Relaxed surfaces of SrBi2O4 (R-3m)

Miller indices refer to the conventional cell with roughly a = 4.0 Å, c = 29.3 Å. A slab's termination, or an adsorbate's site, needn't be the most stable one. Unless it was free, the lattice is the bulk crystal's, which may come from another functional.

A (0001) slab (4 Bi, 8 O and 2 Sr atoms), relaxed in r2SCAN+rVV10:
14
Lattice="3.9659 0 0 -1.9829 3.4346 0 0 0 31.4392" pbc="T T F"
Bi 1.983 1.145 7.701
O 0 0 7.77
O 1.983 1.145 9.703
Sr 0 0 10.81
O 0 2.29 11.918
O 0 0 13.876
Bi 0 2.29 13.926
Bi 0 0 17.513
O 0 2.29 17.563
O 0 0 19.521
Sr 0 2.29 20.63
O 1.983 1.145 21.736
Bi 1.983 1.145 23.739
O 0 2.29 23.669
